Relaxed structures from a DFT study of a C dangling bond (backed by three Si) near the interface of SiO2 on the polar faces of 4H-SiC (model 4)

They can include metastable forms and reference structures, such as a clean host or a free molecule. Learned potentials proposed many of the starting structures, and made any amorphous part.

A periodic cell (C184H15O124Si236, charge +1), relaxed in HSE06:
559
Lattice="10.6704 11.089 0 -11.524 11.089 0 -0.2095 -0.4619 25.8273" pbc="T T T"
C -0.877 9.205 0.559
C -1.311 20.3 0.564
C 0.759 3.329 0.725
C -2.215 4.122 0.659
C -3.935 9.955 0.667
C 7.173 9.96 0.676
C -9.882 11.481 0.729
C 1.214 11.478 0.735
C 9.309 12.212 0.731
C -4.822 13.006 0.699
C 6.28 13.007 0.701
C 0.327 14.418 0.729
C -2.64 15.214 0.66
C 2.944 5.533 0.793
C -0.041 6.279 0.775
C -3.053 7.028 0.805
C -6.035 7.733 0.84
C 5.069 7.736 0.842
C -8.916 8.563 0.775
C 2.185 8.563 0.774
C -6.92 10.664 0.76
C 4.179 10.664 0.761
C -7.759 13.662 0.843
C 3.341 13.662 0.848
C -5.603 15.803 0.819
C 5.493 15.801 0.82
C 2.515 16.623 0.793
C -0.47 17.37 0.777
C -3.477 18.12 0.805
C -1.799 12.201 1.08
Si 1.682 6.788 1.322
Si -1.329 7.505 1.325
Si 0.809 9.739 1.33
Si -2.194 10.383 1.26
Si 8.917 10.457 1.264
Si -5.218 11.236 1.267
Si 5.892 11.24 1.268
Si -3.129 13.51 1.322
Si 8.022 13.462 1.309
Si 1.253 17.882 1.323
Si -1.755 18.613 1.325
Si 0.374 20.834 1.324
Si 0.347 1.608 1.359
Si 2.473 3.817 1.37
Si -0.506 4.567 1.354
Si -3.473 5.299 1.39
Si 4.642 6.006 1.377
Si -4.337 8.227 1.392
Si 6.769 8.242 1.395
Si -8.181 11.929 1.392
Si 2.932 11.928 1.396
Si -0.015 12.714 1.398
Si 2.059 14.91 1.374
Si -0.931 15.666 1.362
Si -3.905 16.403 1.392
Si 4.217 17.09 1.378
Si -7.261 8.969 1.532
Si 3.843 8.97 1.533
Si 5.021 14.145 1.534
Si -6.093 14.15 1.532
C 0.363 1.6 3.245
C -0.494 4.559 3.246
C 1.664 6.791 3.232
C -1.331 7.525 3.227
C 0.801 9.725 3.228
C -2.182 10.471 3.204
C 8.912 10.461 3.188
C -5.176 11.217 3.2
C 5.927 11.217 3.204
C -3.047 13.438 3.246
C 8.044 13.44 3.22
C 1.238 17.882 3.233
C -1.758 18.615 3.229
C 0.368 20.815 3.225
C 2.49 3.813 3.266
C -3.472 5.295 3.276
C 4.658 6.016 3.275
C -4.32 8.259 3.272
C 6.778 8.258 3.276
C -8.17 11.936 3.277
C 2.933 11.934 3.28
C -0.054 12.692 3.286
C 2.067 14.905 3.268
C -0.918 15.651 3.251
C -3.898 16.385 3.276
C 4.232 17.107 3.276
C -7.287 8.986 3.363
C 3.813 8.986 3.364
C -6.047 14.149 3.362
C 5.052 14.149 3.365
Si 9.323 12.193 3.848
Si 0.782 3.324 3.879
Si -2.192 4.061 3.883
Si 2.934 5.541 3.875
Si -0.049 6.288 3.858
Si -3.034 7.023 3.884
Si -6.012 7.742 3.925
Si 5.09 7.742 3.925
Si 2.084 8.493 3.897
Si -0.896 9.228 3.861
Si -3.912 9.984 3.858
Si 7.206 9.987 3.857
Si -6.875 10.726 3.905
Si 4.238 10.725 3.907
Si 1.235 11.44 3.889
Si -9.884 11.452 3.876
Si -1.767 12.197 3.874
Si -4.76 12.916 3.9
Si 6.357 12.921 3.895
Si -7.769 13.662 3.922
Si 3.338 13.663 3.925
Si 0.367 14.434 3.893
Si -2.613 15.171 3.89
Si -5.599 15.889 3.925
Si 5.501 15.887 3.924
Si 2.509 16.636 3.877
Si -0.476 17.39 3.86
Si -3.46 18.12 3.884
Si 1.648 19.59 3.895
Si -1.34 20.332 3.859
C -0.056 6.284 5.746
C -0.914 9.246 5.747
C 9.326 12.192 5.745
C -0.482 17.374 5.748
C -1.339 20.333 5.748
C 0.787 3.321 5.759
C -2.189 4.056 5.767
C 2.933 5.543 5.757
C -3.039 7.021 5.766
C -6.019 7.754 5.793
C 5.078 7.754 5.794
C 2.075 8.502 5.772
C -3.892 9.987 5.75
C 7.204 9.985 5.752
C -6.871 10.725 5.781
C 4.228 10.724 5.783
C -9.877 11.454 5.761
C 1.223 11.454 5.768
C -1.769 12.193 5.757
C -4.739 12.926 5.78
C 6.357 12.926 5.78
C -7.747 13.666 5.79
C 3.352 13.666 5.792
C 0.363 14.411 5.768
C -2.616 15.144 5.771
C -5.595 15.888 5.792
C 5.502 15.888 5.793
C 2.507 16.633 5.758
C -3.466 18.109 5.768
C 1.647 19.592 5.772
Si 2.066 2.095 6.4
Si -0.914 2.823 6.402
Si 1.222 5.046 6.38
Si -1.761 5.781 6.39
Si -4.746 6.522 6.416
Si 3.362 7.264 6.399
Si 0.369 8.005 6.391
Si -2.619 8.748 6.389
Si 8.48 8.752 6.39
Si -5.597 9.486 6.412
Si 5.506 9.487 6.413
Si -8.588 10.23 6.398
Si 2.517 10.226 6.402
Si -0.485 10.966 6.394
Si 10.608 10.968 6.388
Si -3.467 11.698 6.415
Si 7.632 11.698 6.41
Si -6.455 12.44 6.42
Si 4.65 12.44 6.421
Si 1.646 13.185 6.406
Si -1.338 13.915 6.41
Si -4.318 14.654 6.418
Si 6.782 14.651 6.416
Si -7.312 15.397 6.397
Si 3.788 15.397 6.398
Si 0.798 16.142 6.385
Si -2.186 16.877 6.393
Si -5.173 17.613 6.417
Si 2.934 18.356 6.399
Si -0.061 19.101 6.393
C -0.057 -0.115 8.278
C 2.074 2.103 8.281
C -0.911 2.821 8.302
C -3.886 3.563 8.309
C 1.224 5.045 8.261
C -1.766 5.78 8.277
C -4.758 6.522 8.294
C 6.339 6.522 8.295
C -7.736 7.264 8.28
C 3.361 7.264 8.28
C 0.365 8.01 8.28
C -2.621 8.749 8.278
C 8.476 8.748 8.28
C -5.594 9.487 8.306
C 5.503 9.487 8.308
C -8.584 10.23 8.284
C 2.514 10.23 8.286
C -0.483 10.973 8.28
C -3.468 11.699 8.306
C 7.63 11.699 8.304
C -6.447 12.436 8.308
C 4.65 12.435 8.31
C 1.648 13.192 8.284
C -1.337 13.911 8.306
C -4.313 14.652 8.309
C -7.305 15.391 8.271
C 3.792 15.391 8.272
C 0.798 16.135 8.264
C -2.192 16.869 8.279
C -0.061 19.099 8.281
Si -1.342 1.096 8.942
Si 0.793 3.334 8.918
Si -2.178 4.059 8.937
Si -5.178 4.791 8.913
Si 2.936 5.527 8.881
Si -0.056 6.269 8.886
Si -3.052 7.015 8.893
Si -6.034 7.762 8.922
Si 5.062 7.763 8.923
Si -9.013 8.501 8.895
Si 2.084 8.5 8.895
Si -0.916 9.252 8.897
Si -3.887 9.979 8.941
Si 7.211 9.98 8.94
Si -6.881 10.711 8.941
Si 4.218 10.711 8.943
Si -9.867 11.471 8.893
Si 1.232 11.47 8.896
Si -1.768 12.185 8.944
Si -4.744 12.932 8.946
Si 6.356 12.931 8.945
Si -7.736 13.672 8.898
Si 3.364 13.671 8.9
Si 0.369 14.424 8.921
Si -2.605 15.15 8.939
Si -5.606 15.881 8.914
Si 2.511 16.617 8.883
Si -0.481 17.361 8.887
Si -3.48 18.106 8.893
Si -1.343 20.343 8.896
C 2.94 5.512 10.744
C 2.513 16.602 10.744
C -1.348 1.091 10.845
C 0.793 3.342 10.811
C -2.172 4.065 10.838
C -5.185 4.785 10.792
C -0.05 6.269 10.754
C -3.059 7.014 10.757
C -6.039 7.765 10.812
C 5.058 7.764 10.813
C -9.013 8.496 10.768
C 2.083 8.496 10.768
C -0.911 9.258 10.771
C -3.886 9.981 10.839
C 7.211 9.981 10.839
C -6.882 10.704 10.844
C 4.215 10.704 10.845
C -9.86 11.483 10.759
C 1.237 11.483 10.761
C -1.775 12.18 10.845
C -4.742 12.933 10.838
C 6.355 12.932 10.838
C -7.73 13.664 10.764
C 3.367 13.665 10.765
C 0.366 14.431 10.812
C -2.599 15.154 10.839
C -5.612 15.874 10.792
C -0.477 17.358 10.755
C -3.486 18.103 10.758
C -1.338 20.347 10.771
Si 1.668 6.749 11.348
Si -1.334 7.513 11.322
Si 1.242 17.839 11.348
Si -1.761 18.603 11.322
Si 0.368 1.607 11.408
Si 2.525 3.787 11.411
Si -3.483 5.288 11.412
Si -6.471 6.026 11.392
Si 4.626 6.026 11.392
Si -4.321 8.252 11.428
Si 6.777 8.253 11.429
Si -10.286 9.757 11.354
Si 0.812 9.756 11.355
Si -8.156 11.97 11.431
Si 2.942 11.97 11.433
Si -0.058 12.697 11.41
Si -6.053 14.148 11.443
Si 5.045 14.148 11.443
Si 2.099 14.876 11.413
Si -3.911 16.378 11.413
Si -2.611 2.346 11.49
Si -0.468 4.584 11.494
Si -7.336 8.976 11.482
Si 3.762 8.976 11.482
Si -2.182 10.446 11.52
Si 8.916 10.446 11.52
Si -5.17 11.209 11.481
Si 5.928 11.209 11.481
Si -3.038 13.435 11.491
Si -0.895 15.674 11.496
C -1.342 7.511 13.135
C -1.769 18.6 13.136
C 1.705 6.694 13.185
C -10.244 9.806 13.192
C 0.854 9.806 13.192
C 1.278 17.783 13.186
C 0.353 1.613 13.262
C 2.644 3.661 13.31
C -3.524 5.275 13.291
C -6.492 6.029 13.259
C 4.605 6.029 13.259
C -4.315 8.244 13.315
C 6.782 8.244 13.316
C -8.116 12.128 13.346
C 2.981 12.128 13.347
C -0.074 12.702 13.263
C 2.217 14.75 13.311
C -3.95 16.364 13.292
C -2.629 2.36 13.409
C -5.172 11.211 13.377
C 5.925 11.211 13.378
C -3.056 13.448 13.41
C -6.215 14.099 13.356
C 4.883 14.099 13.357
C -0.439 4.611 13.493
C -7.361 8.975 13.451
C 3.736 8.975 13.452
C -2.173 10.412 13.541
C 8.924 10.412 13.541
C -0.865 15.7 13.494
Si -2.992 7.014 13.812
C -7.742 13.664 13.77
C 3.355 13.665 13.771
Si -3.419 18.103 13.813
Si -5.278 4.774 13.884
Si 2.938 5.457 13.866
Si 0.009 6.481 13.922
Si -6.006 7.707 13.922
Si 5.091 7.707 13.923
Si 1.905 8.425 13.915
Si -0.74 9.104 13.928
Si -9.851 11.514 13.86
Si 1.247 11.514 13.861
Si -5.705 15.863 13.884
Si 2.511 16.547 13.867
Si -0.418 17.571 13.922
Si 1.479 19.515 13.915
Si -1.167 20.194 13.928
Si -1.313 1.108 13.995
Si 0.867 3.284 13.955
Si -2.225 4.115 14.014
Si -6.907 10.756 13.966
Si 4.191 10.756 13.967
Si -1.74 12.196 13.995
Si -4.791 12.951 14.004
Si 6.307 12.951 14.004
Si 0.44 14.373 13.956
Si -2.652 15.205 14.014
Si -3.96 9.936 14.059
Si 7.137 9.937 14.06
H -7.76 13.679 14.861
H 3.338 13.679 14.862
C 0.389 8.014 15.132
C -0.037 19.103 15.133
O -2.655 6.978 15.421
O -3.082 18.066 15.422
O -5.443 4.896 15.511
O 2.811 5.428 15.497
O -5.731 7.497 15.535
O 5.366 7.496 15.536
O -10.025 11.536 15.506
O 1.072 11.536 15.507
O -5.869 15.984 15.511
O 2.383 16.519 15.497
O -1.038 1.209 15.625
O 0.887 3.016 15.596
O -2.483 4.355 15.635
O -6.854 10.668 15.607
O 4.242 10.668 15.607
O -1.465 12.298 15.625
O -4.602 13.008 15.633
O 6.495 13.008 15.633
O 0.459 14.105 15.597
O -2.909 15.443 15.636
O -4.346 9.855 15.682
O 6.75 9.855 15.684
Si 0.471 1.537 16.163
H 0.393 8.072 16.213
Si 0.044 12.626 16.164
H -0.034 19.162 16.214
Si -2.64 5.747 16.479
Si -5.491 6.2 16.491
Si 5.606 6.199 16.491
Si -3.067 16.836 16.48
Si -5.66 10.205 16.607
Si 5.437 10.206 16.608
Si 2.893 5.488 17.105
Si 2.467 16.578 17.105
Si -4.812 12.929 17.229
Si 6.286 12.93 17.229
O -4.056 6.021 17.276
O -4.483 17.109 17.276
O -1.318 5.746 17.394
O -1.745 16.835 17.396
O 1.441 6.092 17.524
O -6.797 6.258 17.454
O 4.301 6.257 17.454
O 1.014 17.181 17.526
O -5.28 11.436 17.566
O 5.817 11.438 17.567
O -6.017 13.939 17.569
O 5.08 13.939 17.568
O 0.566 1.453 17.751
O -6.249 9.195 17.754
O 4.847 9.198 17.756
O 0.137 12.543 17.752
O 3.191 4.105 17.892
O 2.765 15.196 17.891
Si -0.026 6.21 18.223
O -3.528 13.111 18.213
O 7.57 13.112 18.212
Si -0.452 17.299 18.225
O -0.348 7.766 18.558
Si -7.062 14.517 18.645
Si 4.035 14.517 18.645
O -0.775 18.855 18.56
O -0.601 10.383 19.13
O -1.027 21.471 19.13
Si 0.235 0.874 19.216
Si -0.193 11.964 19.216
Si -6.532 9.615 19.307
Si 4.566 9.617 19.31
O 0.04 5.248 19.545
O -7.597 10.823 19.47
O 3.502 10.824 19.48
O -7.776 13.376 19.49
O 3.318 13.377 19.488
O -0.387 16.338 19.547
Si -0.026 8.952 19.605
Si -0.452 20.041 19.607
O -6.13 15.395 19.664
O 4.967 15.395 19.664
O -0.992 1.767 19.799
O -9.524 9.003 19.758
O 1.573 9.004 19.756
O -1.421 12.855 19.801
Si -3.038 13.05 19.771
Si 8.06 13.05 19.77
O -5.153 9.98 20.009
O 5.946 9.98 20.011
O -9.943 12.033 20.115
O 1.152 12.033 20.117
O 2.241 6.465 20.238
O -7.084 8.36 20.18
O 4.014 8.36 20.179
Si -8.326 12.062 20.193
Si 2.77 12.065 20.197
O 1.815 17.552 20.242
O -3.182 3.368 20.382
O -3.61 14.456 20.385
Si -8.58 8.017 20.62
Si 2.518 8.019 20.617
O -3.588 11.843 20.723
O 7.512 11.844 20.72
Si 1.07 5.457 20.754
Si -5.087 14.979 20.843
Si 6.011 14.977 20.842
Si 0.641 16.547 20.758
O -2.856 9.277 20.949
O 8.243 9.278 20.95
O -0.536 8.489 21.072
Si -4.048 10.34 21.084
Si 7.051 10.342 21.086
O -0.962 19.578 21.075
O 1.783 4.157 21.409
O 1.351 15.245 21.416
O -5.724 13.7 21.595
O 5.375 13.695 21.589
O -2.528 6.753 21.736
O -2.953 17.845 21.74
Si -1.949 8.26 21.794
O -7.883 12.182 21.761
O 3.207 12.192 21.766
Si -2.374 19.354 21.801
O -4.551 5.14 21.859
O -4.978 16.233 21.859
O 0.378 6.181 22.027
O -0.052 17.271 22.03
O -8.96 8.206 22.201
O 2.136 8.208 22.198
Si -6.959 13.266 22.512
Si 4.142 13.271 22.514
O -4.562 10.065 22.606
O 6.536 10.069 22.607
Si -3.617 6.102 22.746
Si -4.048 17.2 22.746
Si 2.428 4.37 22.897
O -7.745 14.614 22.94
O 3.363 14.627 22.932
Si 2.007 15.461 22.898
Si 1.379 7.02 23.013
Si 0.946 18.113 23.019
O 2.592 5.948 23.3
O 2.157 17.037 23.31
O -4.47 7.374 23.377
O 6.624 7.378 23.38
O -1.9 8.564 23.403
O -2.328 19.658 23.407
Si -4.862 8.938 23.732
Si 6.239 8.947 23.738
O -2.88 5.175 23.898
O -6.328 12.659 23.889
O 4.766 12.663 23.892
O -3.313 16.264 23.898
O -6.462 9.03 23.977
O 4.634 9.036 23.973
O 0.974 1.427 24.133
O -0.98 3.269 24.113
O 1.479 3.912 24.095
O -0.02 10.056 24.104
O 0.521 12.506 24.141
O -3.867 13.633 24.079
O 7.224 13.64 24.073
O -1.404 14.371 24.119
O 1.069 14.983 24.102
O -0.443 21.148 24.095
O 0.339 7.465 24.176
O -8.557 10.747 24.17
O 2.536 10.751 24.177
O -0.094 18.558 24.179
Si -0.717 8.668 24.507
Si -1.147 19.768 24.519
Si -2.452 3.738 24.59
Si -2.882 14.832 24.584
Si 0.466 2.847 24.704
Si -10.056 11.095 24.7
Si 1.038 11.093 24.701
Si 0.039 13.937 24.703
Si -7.639 9.624 24.897
Si 3.464 9.627 24.899
Si -5.264 13.378 24.867
Si 5.838 13.374 24.874
O -4.066 9.447 25.06
O 7.028 9.451 25.065
O -8.648 8.334 25.235
O 2.448 8.339 25.235
O -5.778 14.931 25.247
O 5.314 14.929 25.249
H 2.765 5.08 25.53
H -0.25 5.804 25.508
H -3.3 6.555 25.542
H 9.109 11.764 25.46
H 2.339 16.17 25.531
H -0.679 16.898 25.51
H -3.727 17.654 25.542
H -6.305 7.28 25.576
H 4.799 7.285 25.577
H -7.902 13.209 25.578
H 3.203 13.21 25.583
